Relaxed point defects in Li2CuO2 (Immm)

Each is one defect in a periodic cell, named by the atoms that it adds and removes. Nearby atoms may have rearranged, and its site needn't be the most stable one. Unless it was free, the lattice is the bulk crystal's, which may come from another functional.

One O vacancy (Cu24Li48O47, net moment 2 μB), relaxed in r2SCAN+U:
119
Lattice="-8.5836 -7.2982 0 -8.5836 7.2982 0 0 21.8947 -9.2953" pbc="T T T"
Cu -8.518 14.596 -9.17
Cu -14.371 21.895 -9.17
O -15.737 18.219 -7.956
O -12.876 18.232 -7.962
O -1.43 18.232 -7.962
O -10.014 18.259 -7.962
O -7.153 18.272 -7.956
O -4.292 18.259 -7.962
O -10.032 21.895 -7.969
O -7.153 21.895 -7.957
O -4.274 21.895 -7.969
O -9.964 14.596 -7.947
O -12.926 21.895 -7.947
Li -10.01 12.76 -7.37
Li -10.01 16.433 -7.37
Li -4.296 16.433 -7.37
Li -12.88 20.058 -7.37
Li -7.153 12.694 -7.33
Li -15.737 16.408 -7.308
Li -12.873 16.413 -7.327
Li -1.433 16.413 -7.327
Li -7.153 16.499 -7.33
Li -10.016 20.078 -7.327
Li -7.153 20.083 -7.308
Li -4.29 20.078 -7.327
Li -11.445 10.947 -6.625
Li -8.594 10.928 -6.618
Li -5.712 10.928 -6.618
Li -14.299 14.596 -6.62
Li -11.454 14.596 -6.641
Li -2.852 14.596 -6.641
Li -11.445 18.246 -6.625
Li -8.594 18.265 -6.618
Li -5.712 18.265 -6.618
Li -8.59 21.895 -6.62
Li -8.789 14.596 -6.465
Li -5.517 14.596 -6.465
O -8.586 9.115 -5.969
O -14.303 12.779 -5.969
O -11.436 12.776 -5.995
O -8.565 12.786 -6.016
O -5.741 12.786 -6.016
O -2.87 12.776 -5.995
O -14.303 16.414 -5.969
O -11.436 16.416 -5.995
O -8.565 16.406 -6.016
O -5.741 16.406 -6.016
O -2.87 16.416 -5.995
O -8.586 20.077 -5.969
Cu -12.877 9.141 -4.664
Cu -10.012 12.754 -4.664
Cu -7.153 12.77 -4.658
Cu -4.294 12.754 -4.664
Cu -10.012 16.439 -4.664
Cu -7.153 16.423 -4.658
Cu -10.015 5.483 -4.641
Cu -7.153 5.498 -4.625
Cu -10.015 9.113 -4.641
Cu -7.153 9.098 -4.625
Cu -4.291 9.113 -4.641
Cu -12.875 12.781 -4.641
O -8.581 1.833 -3.334
O -14.308 5.465 -3.334
O -11.462 5.453 -3.336
O -8.582 5.495 -3.291
O -5.724 5.495 -3.291
O -2.844 5.453 -3.336
O -14.308 9.131 -3.334
O -11.462 9.144 -3.336
O -8.582 9.101 -3.291
O -5.724 9.101 -3.291
O -2.844 9.144 -3.336
O -8.581 12.763 -3.334
Li -8.578 0 -2.68
Li -11.445 3.649 -2.678
Li -8.585 3.666 -2.673
Li -5.721 3.666 -2.673
Li -14.312 7.298 -2.68
Li -11.472 7.298 -2.709
Li -2.834 7.298 -2.709
Li -11.445 10.947 -2.678
Li -8.585 10.93 -2.673
Li -5.721 10.93 -2.673
Li -8.624 7.298 -2.567
Li -5.682 7.298 -2.567
Li -12.851 1.805 -1.959
Li -10.013 1.823 -1.976
Li -7.153 1.826 -1.979
Li -4.293 1.823 -1.976
Li -15.737 5.472 -1.979
Li -12.876 5.475 -1.976
Li -10.039 5.493 -1.959
Li -4.267 5.493 -1.959
Li -1.43 5.475 -1.976
Li -10.039 9.103 -1.959
Li -7.153 5.484 -1.912
Li -7.153 9.112 -1.912
O -12.766 0 -1.404
O -10.123 7.298 -1.404
O -9.983 0 -1.345
O -7.153 0 -1.342
O -4.323 0 -1.345
O -10.015 3.646 -1.337
O -7.153 3.639 -1.333
O -4.291 3.646 -1.337
O -15.737 3.66 -1.333
O -12.874 3.652 -1.337
O -1.432 3.652 -1.337
O -7.153 7.298 -1.177
Cu -11.445 -3.649 -0.005
Cu -8.585 -3.639 -0.003
Cu -5.721 -3.639 -0.003
Cu -11.457 0 -0.027
Cu -8.582 0 -0.002
Cu -5.724 0 -0.002
Cu -2.849 0 -0.027
Cu -11.445 3.649 -0.005
Cu -8.585 3.639 -0.003
Cu -5.721 3.639 -0.003
